Relaxed surfaces of Y7Ir6 (I4/mmm)

Miller indices refer to the conventional cell with roughly a = 3.4 Å, c = 46.0 Å. A slab's termination, or an adsorbate's site, needn't be the most stable one. Unless it was free, the lattice is the bulk crystal's, which may come from another functional.

A (001) slab (6 Ir and 7 Y atoms), relaxed in r2SCAN:
13
Lattice="3.3897 0 0 0 3.3897 0 0 0 36.0121" pbc="T T F"
Y 0 0 7.698
Ir 1.695 1.695 9.237
Y 0 0 11.108
Ir 1.695 1.695 12.802
Y 0 0 14.556
Ir 1.695 1.695 16.274
Y 0 0 18.006
Ir 1.695 1.695 19.738
Y 0 0 21.456
Ir 1.695 1.695 23.21
Y 0 0 24.904
Ir 1.695 1.695 26.775
Y 0 0 28.314
